Relaxed surfaces of Sn4NaSbTe18Ca12 (Cm)

Miller indices refer to the conventional cell with roughly a = 19.1 Å, b = 19.2 Å, c = 6.4 Å, beta = 90.1°. A slab's termination, or an adsorbate's site, needn't be the most stable one. Unless it was free, the lattice is the bulk crystal's, which may come from another functional.

A (010) slab (24 Ca, 2 Na, 2 Sb, 8 Sn and 36 Te atoms), relaxed in r2SCAN with the first 24 atoms held:
72
Lattice="6.3809 0 0 0.0538 19.174 0 0 0 31.1372" pbc="T T F"
Te 0.016 3.185 13.926
Ca 3.208 3.22 13.934
Ca 0.024 6.394 13.906
Te 3.212 6.403 13.921
Ca 3.212 9.583 13.925
Te 6.402 9.608 13.911
Ca 0.039 12.822 13.929
Te 3.227 12.758 13.906
Ca 3.234 15.953 13.933
Te 6.424 15.989 13.88
Ca 0.067 19.151 13.914
Te 3.251 19.169 14.012
Te 0.131 0.044 17.125
Te 3.248 3.234 17.125
Sn 0.013 3.295 17.125
Sn 3.139 6.275 17.125
Te 0.067 6.404 17.125
Te 3.246 9.668 17.125
Sn 6.374 9.678 17.125
Te 0.076 12.736 17.125
Sn 3.118 12.665 17.125
Na 6.392 15.959 17.125
Te 3.206 16.074 17.125
Sb 3.013 18.944 17.125
Te 3.135 6.448 7.513
Te 0.171 9.564 7.529
Te 3.249 0.11 7.551
Te 0.074 3.143 7.56
Na 6.317 6.364 7.575
Te 3.304 12.852 7.551
Te 0.116 15.961 7.574
Sn 6.242 0.178 7.683
Sn 3.017 3.011 7.698
Sn 6.307 12.977 7.669
Sn 3.082 15.777 7.672
Sb 2.905 9.238 7.752
Te 3.268 9.599 10.647
Te 0.016 0.03 10.713
Ca 3.212 0.013 10.651
Te 3.223 3.181 10.727
Ca 0.037 3.26 10.676
Ca 3.222 6.371 10.654
Ca 0.086 9.538 10.659
Te 0.074 12.763 10.687
Ca 3.27 12.834 10.65
Ca 0.084 15.978 10.692
Te 3.269 16.006 10.704
Te 0.03 6.404 10.794
Te 3.204 0.005 20.226
Te 0.025 3.194 20.306
Te 3.219 6.402 20.316
Te 0.035 9.599 20.309
Te 3.231 12.779 20.308
Te 0.049 15.989 20.325
Ca 3.216 3.225 20.367
Ca 0.031 6.402 20.374
Ca 3.226 9.598 20.391
Ca 0.043 12.814 20.37
Ca 3.24 15.963 20.37
Ca 0.073 19.15 20.382
Ca 0.011 3.202 23.411
Ca 3.209 6.388 23.424
Ca 0.028 9.593 23.42
Ca 3.222 12.782 23.424
Ca 6.423 15.97 23.395
Ca 3.235 19.158 23.399
Te 6.373 0.01 23.587
Te 3.202 3.175 23.589
Te 0.019 6.39 23.613
Te 3.218 9.582 23.616
Te 6.414 12.778 23.615
Te 3.233 15.986 23.609

A (010) slab (24 Ca, 2 Na, 2 Sb, 8 Sn and 36 Te atoms), relaxed in r2SCAN:
72
Lattice="6.3809 0 0 0.0538 19.174 0 0 0 31.1244" pbc="T T F"
Te 6.372 6.399 7.269
Te 6.366 0.012 7.439
Te 6.406 12.751 7.423
Te 3.22 15.967 7.43
Te 3.173 3.156 7.454
Te 3.182 9.569 7.619
Ca 6.37 3.254 7.665
Ca 3.184 6.338 7.665
Ca 6.388 9.515 7.693
Ca 3.219 12.812 7.693
Ca 6.416 15.971 7.671
Ca 3.232 19.162 7.67
Sn 6.36 0.098 10.622
Sn 3.111 3.087 10.626
Te 0.053 3.137 10.749
Na 6.367 6.367 10.657
Sb 2.995 9.391 10.676
Sn 0.041 12.877 10.674
Sn 3.174 15.88 10.668
Te 3.23 0.098 10.759
Te 3.179 6.508 10.754
Te 0.161 9.621 10.781
Te 3.292 12.833 10.767
Te 0.108 15.976 10.755
Te 0.009 0.022 13.946
Te 3.237 9.591 13.881
Te 0.056 12.784 13.924
Te 3.251 15.999 13.933
Ca 3.2 0.014 13.989
Ca 0.025 3.227 13.98
Te 3.213 3.19 13.96
Te 0.028 6.401 13.966
Ca 3.219 6.378 13.978
Ca 0.052 9.57 14.013
Ca 3.247 12.811 13.987
Ca 0.063 15.992 14.004
Ca 3.221 3.224 17.137
Ca 0.036 6.405 17.12
Ca 3.227 9.601 17.136
Ca 0.052 12.814 17.144
Ca 3.246 15.965 17.147
Ca 0.079 19.157 17.112
Te 3.21 0.004 17.244
Te 0.029 3.197 17.2
Te 3.225 6.412 17.192
Te 0.036 9.609 17.178
Te 3.24 12.777 17.165
Te 0.055 15.988 17.158
Te 0.135 0.034 20.343
Te 3.265 3.246 20.357
Te 0.081 6.389 20.37
Te 3.257 9.685 20.366
Te 0.08 12.724 20.375
Te 3.206 16.095 20.371
Sb 3.022 18.978 20.448
Sn 0.014 3.29 20.45
Sn 3.147 6.293 20.456
Sn 6.387 9.685 20.502
Sn 3.137 12.674 20.498
Na 6.393 15.954 20.467
Ca 3.193 3.225 23.432
Ca 6.415 19.102 23.432
Ca 6.389 6.384 23.453
Ca 3.206 9.575 23.454
Ca 6.397 12.841 23.459
Ca 3.211 15.925 23.459
Te 3.209 19.156 23.505
Te 6.379 3.164 23.702
Te 3.193 6.38 23.695
Te 6.393 9.599 23.685
Te 3.2 12.743 23.67
Te 6.399 15.986 23.856

A (100) slab (24 Ca, 2 Na, 2 Sb, 8 Sn and 36 Te atoms), relaxed in r2SCAN with the first 24 atoms held:
72
Lattice="6.3809 0 0 0 19.2302 0 0 0 31.214" pbc="T T F"
Te 3.152 9.615 13.905
Te 0.04 0 13.988
Te 3.185 3.204 13.99
Ca 6.378 3.219 13.998
Ca 3.18 6.423 14.026
Te 6.371 6.37 13.99
Na 6.338 9.615 14.02
Ca 3.18 12.808 14.026
Te 6.371 12.86 13.99
Te 3.185 16.026 13.99
Ca 6.378 16.011 13.998
Sn 3.112 0 14.117
Sn 6.367 0 17.097
Te 3.222 0 17.159
Ca 3.181 3.191 17.172
Te 6.37 3.199 17.207
Te 3.173 6.396 17.221
Ca 6.366 6.419 17.157
Te 0.022 9.615 17.244
Te 3.173 12.834 17.221
Ca 6.366 12.811 17.157
Ca 3.181 16.039 17.172
Te 6.37 16.031 17.207
Sn 3.064 9.615 17.314
Te 0.053 0 7.584
Te 3.193 3.249 7.597
Te 0.013 6.398 7.606
Te 0.013 12.832 7.606
Te 3.193 15.981 7.597
Sn 3.105 0 7.72
Te 3.297 9.615 7.71
Ca 0.006 3.223 7.756
Ca 3.208 6.399 7.756
Sn 6.323 9.615 7.781
Ca 3.208 12.831 7.756
Ca 0.006 16.008 7.756
Sn 6.355 0 10.633
Te 3.226 0 10.661
Te 0.083 9.615 10.732
Ca 3.189 3.188 10.782
Te 6.379 3.201 10.832
Ca 0.007 6.39 10.82
Ca 0.007 12.84 10.82
Ca 3.189 16.042 10.782
Te 6.379 16.029 10.832
Te 3.194 6.508 10.851
Sb 3.084 9.615 10.903
Te 3.194 12.722 10.851
Te 6.35 6.401 20.33
Te 6.35 12.829 20.33
Te 0.109 0 20.356
Te 3.169 3.102 20.361
Ca 3.159 6.402 20.427
Te 3.192 9.615 20.432
Sn 6.335 9.615 20.433
Ca 3.159 12.828 20.427
Te 3.169 16.128 20.361
Ca 6.365 3.204 20.464
Ca 6.365 16.026 20.464
Sb 2.928 0 20.675
Ca 6.353 6.385 23.435
Ca 6.353 12.845 23.435
Te 3.097 0 23.526
Ca 3.146 3.248 23.468
Sn 2.983 9.615 23.454
Ca 3.146 15.982 23.468
Na 6.291 0 23.58
Te 6.336 3.265 23.646
Te 3.156 6.403 23.59
Te 0.041 9.615 23.583
Te 3.156 12.828 23.59
Te 6.336 15.966 23.646

A (001) slab (24 Ca, 2 Na, 2 Sb, 8 Sn and 36 Te atoms), relaxed in r2SCAN with the first 36 atoms held:
72
Lattice="13.578 0 0 -0.0397 13.5779 0 0 0 24.6743" pbc="T T F"
Sb 6.926 6.946 10.504
Sn 11.359 11.392 10.627
Te 9.053 0.021 10.735
Ca 6.749 2.249 10.743
Sn 2.332 2.339 10.665
Ca 11.308 2.256 10.729
Te 13.551 4.511 10.738
Te 8.971 4.588 10.741
Ca 2.229 6.755 10.743
Ca 11.298 6.809 10.733
Te 4.562 8.984 10.741
Te 8.952 8.978 10.705
Te -0.006 9.053 10.735
Ca 2.223 11.315 10.729
Ca 6.776 11.318 10.733
Te 4.471 13.564 10.738
Te 4.48 4.493 10.783
Te 13.475 13.514 10.763
Te 11.275 2.242 13.919
Te 6.773 2.262 13.932
Sn 4.43 4.443 13.929
Ca 9.047 4.526 13.938
Ca 13.54 4.521 13.931
Te 11.303 6.741 13.924
Te 2.242 6.779 13.932
Ca 13.505 9.017 13.928
Ca 4.499 9.06 13.938
Na 9.026 9.053 13.891
Te 2.209 11.281 13.919
Te 6.708 11.323 13.924
Ca 8.978 13.531 13.928
Sn 13.462 13.501 13.891
Ca 4.482 13.553 13.931
Te 2.235 2.241 13.974
Te 11.302 11.336 13.965
Te 6.725 6.745 14.056
Te 11.28 2.239 7.538
Te 6.785 2.264 7.534
Te 11.313 6.734 7.488
Te 2.244 6.792 7.534
Te 2.206 11.287 7.538
Te 6.701 11.333 7.488
Te 2.24 2.247 7.62
Na 9.052 9.078 7.568
Te 11.305 11.339 7.587
Ca 9.089 4.493 7.669
Ca 13.527 4.545 7.659
Te 6.746 6.765 7.691
Ca 13.524 8.994 7.663
Ca 4.467 9.102 7.669
Ca 4.506 13.541 7.659
Sn 13.463 13.502 7.729
Ca 8.955 13.55 7.663
Sn 4.416 4.429 7.765
Sn 2.338 2.345 16.942
Sb 6.924 6.944 16.885
Sn 11.375 11.409 16.929
Ca 6.748 2.236 16.997
Ca 11.295 2.262 16.988
Te 4.454 4.467 17.048
Ca 2.216 6.755 16.997
Ca 11.304 6.797 16.979
Ca 2.229 11.302 16.988
Ca 6.764 11.323 16.979
Te 9.034 0.039 17.143
Te 8.985 4.571 17.145
Te 0.013 9.034 17.143
Te 4.544 8.998 17.145
Te 13.465 13.504 17.055
Te 13.523 4.527 17.155
Te 8.924 8.95 17.231
Te 4.487 13.536 17.155

A (310) slab (24 Ca, 2 Na, 2 Sb, 8 Sn and 36 Te atoms), relaxed in r2SCAN with the first 24 atoms held:
72
Lattice="6.3809 0 0 0.0269 30.3968 0 0 0 26.1854" pbc="T T F"
Te 0.043 0.992 11.593
Ca 3.235 1.011 11.562
Te 0.044 11.088 11.559
Ca 3.234 11.126 11.609
Te 0.048 21.253 11.558
Ca 3.239 21.258 11.587
Sn 0.04 4.063 12.498
Te 3.206 14.194 12.501
Te 3.273 24.322 12.516
Sn 6.401 24.325 12.506
Te 3.275 4.044 12.556
Na 6.392 14.158 12.61
Te 0.043 7.064 13.611
Ca 3.235 7.068 13.575
Te 0.044 17.246 13.605
Ca 3.234 17.185 13.623
Ca 3.239 27.332 13.605
Te 0.048 27.353 13.586
Te 3.224 0.068 14.648
Ca 0.039 10.135 14.579
Te 3.227 10.094 14.633
Ca 0.051 20.234 14.607
Te 3.239 20.251 14.603
Ca 0.067 30.366 14.634
Te 0.036 9.205 7.461
Te 0.043 19.294 7.471
Te 0.058 29.401 7.49
Ca 3.223 9.286 7.801
Ca 3.233 19.382 7.761
Ca 3.247 29.502 7.8
Te 3.233 2.052 8.518
Te 3.241 22.31 8.537
Te 3.277 12.269 8.553
Ca 0.052 22.173 8.644
Ca 0.045 1.905 8.661
Ca 0.09 12.067 8.678
Te 0.227 15.148 9.411
Te 0.089 4.962 9.623
Te 0.088 25.212 9.674
Sn 3.168 25.16 9.733
Sn 3.146 4.873 9.751
Sb 2.986 15.001 9.81
Ca 0.041 8.079 10.452
Ca 0.062 18.183 10.458
Ca 0.058 28.325 10.471
Te 3.23 8.095 10.595
Te 3.245 18.14 10.576
Te 3.247 28.362 10.632
Te 0.195 3.038 15.799
Te 0.094 13.106 15.874
Te 0.089 23.213 15.89
Sn 3.17 13.148 16.002
Sn 3.189 23.259 16.049
Sb 3.007 2.93 16.167
Ca 0.059 6.099 16.49
Ca 0.035 16.265 16.48
Ca 0.046 26.378 16.524
Te 3.239 5.991 16.708
Te 3.223 16.185 16.719
Te 3.233 26.32 16.663
Ca 3.23 9.101 17.506
Ca 3.243 19.257 17.501
Ca 3.22 29.356 17.539
Te 0.031 29.222 17.647
Te 0.033 9.038 17.679
Te 0.045 19.177 17.7
Sn 6.242 11.869 18.52
Na 6.321 1.678 18.646
Sn 6.239 21.998 18.554
Te 3.273 12.003 18.665
Te 3.277 22.124 18.731
Te 3.131 1.948 18.771
